Relaxed point defects in Nd2BiO2 (I4/mmm)

Each is one defect in a periodic cell, named by the atoms that it adds and removes. Nearby atoms may have rearranged, and its site needn't be the most stable one. Unless it was free, the lattice is the bulk crystal's, which may come from another functional.

One Bi vacancy (Bi9Nd20O20), relaxed in r2SCAN+rVV10:
49
Lattice="1.9965 -5.9894 6.9386 1.9965 -5.9894 -6.9386 15.9716 -7.9858 0" pbc="T T T"
Nd 11.967 -12.002 -4.687
Nd 7.998 -7.963 -4.687
Nd 15.936 -11.948 -4.632
Nd 4.029 -8.016 -4.632
O 17.961 -15.956 -3.528
O 15.978 -13.977 -3.49
O 9.977 -11.98 -3.482
O 13.955 -11.991 -3.463
O 7.99 -9.97 -3.512
O 11.974 -9.995 -3.512
O 6.009 -7.973 -3.463
O 9.988 -7.985 -3.482
O 3.987 -5.988 -3.49
O 2.004 -4.009 -3.528
Nd 13.982 -13.981 -2.256
Nd 6.035 -9.958 -2.291
Nd 9.982 -9.982 -2.295
Nd 13.929 -10.007 -2.291
Nd 1.996 -5.989 -2.283
Nd 5.982 -5.983 -2.256
Bi 16.121 -16.094 0
Bi 7.866 -11.903 0
Bi 12.09 -11.865 0
Bi 16.078 -11.854 0
Bi 3.887 -8.111 0
Bi 7.875 -8.1 0
Bi 12.099 -8.062 0
Bi 7.986 -3.993 0
Bi 3.844 -3.87 0
Nd 13.982 -13.981 2.256
Nd 6.035 -9.958 2.291
Nd 9.982 -9.982 2.295
Nd 13.929 -10.007 2.291
Nd 1.996 -5.989 2.283
Nd 5.982 -5.983 2.256
O 17.961 -15.956 3.528
O 15.978 -13.977 3.49
O 9.977 -11.98 3.482
O 13.955 -11.991 3.463
O 7.99 -9.97 3.512
O 11.974 -9.995 3.512
O 6.009 -7.973 3.463
O 9.988 -7.985 3.482
O 3.987 -5.988 3.49
O 2.004 -4.009 3.528
Nd 15.936 -11.948 4.632
Nd 4.029 -8.016 4.632
Nd 11.967 -12.002 4.687
Nd 7.998 -7.963 4.687
